Relaxed structures: Fm-3m Ag(100) on Fm-3m Co2MnSn(100)

2 cells of Ag(100) on 1 of Co2MnSn(100), with [010] along [011]; the film is strained by +2.8% and +2.8% in the plane and −3.9% along its normal. The learned potential PET-MAD placed the film on the substrate, for up to three pairs of terminations. DFT then relaxed up to 6 Å on each side of the interface, with the rest of the substrate held and the rest of the film rigid, and the same atoms of each slab alone.

The interface (Ag12Co8Mn4Sn4), relaxed in r2SCAN+rVV10:
28
Lattice="4.197 0 0 0 4.197 0 0 0 35.84" pbc="T T F"
Mn 0 0 7.033
Sn 2.099 2.099 7.033
Co 2.099 0 8.517
Co 0 2.099 8.517
Sn 0 0 10.001
Mn 2.099 2.099 10.001
Co 2.099 0 11.485
Co 0 2.099 11.485
Mn 0 0 12.964
Sn 2.099 2.099 12.963
Co 2.099 0 14.464
Co 0 2.098 14.464
Sn 0 0 15.923
Mn 2.099 2.098 15.913
Co 2.099 0 17.566
Co 0 2.098 17.566
Ag 0 0 19.244
Ag 2.099 2.098 19.205
Ag 0.001 2.098 21.16
Ag 2.099 4.197 21.16
Ag 2.1 2.098 23.081
Ag 0.001 4.196 23.079
Ag 0.002 2.098 25.022
Ag 2.1 4.196 25.022
Ag 2.097 2.097 26.993
Ag 4.195 4.195 26.993
Ag 2.095 0 28.913
Ag 4.194 2.098 28.913

The strained slab of Fm-3m Ag(100) alone (Ag12), relaxed in r2SCAN+rVV10:
12
Lattice="4.197 0 0 0 4.197 0 0 0 23.04" pbc="T T F"
Ag 2.1 2.097 6.66
Ag 0.002 4.195 6.66
Ag 0.003 2.096 8.587
Ag 2.101 4.195 8.587
Ag 2.102 2.096 10.523
Ag 0.003 4.195 10.523
Ag 0.004 2.096 12.498
Ag 2.103 4.194 12.498
Ag 2.099 2.095 14.469
Ag 0.001 4.193 14.469
Ag 4.196 2.097 16.389
Ag 2.098 4.195 16.389

The interface (Ag12Co8Mn4Sn4), relaxed in r2SCAN+rVV10:
28
Lattice="4.197 0 0 0 4.197 0 0 0 35.84" pbc="T T F"
Co 2.099 0 6.846
Co 0 2.099 6.846
Sn 0 0 8.33
Mn 2.099 2.099 8.33
Co 2.099 0 9.814
Co 0 2.099 9.814
Mn 0 0 11.298
Sn 2.099 2.099 11.298
Co 2.098 0 12.786
Co 0 2.099 12.786
Sn 0 0 14.248
Mn 2.098 2.098 14.271
Co 2.098 0 15.775
Co 0 2.099 15.775
Mn 0 0 17.216
Sn 2.098 2.098 17.265
Ag 4.196 2.098 19.273
Ag 2.097 4.197 19.273
Ag 4.195 4.196 21.224
Ag 2.097 2.098 21.25
Ag 4.196 2.098 23.17
Ag 2.097 4.196 23.17
Ag 2.097 2.097 25.119
Ag 4.195 4.196 25.119
Ag 4.192 2.096 27.09
Ag 2.094 4.195 27.09
Ag 4.191 0 29.01
Ag 2.092 2.098 29.01
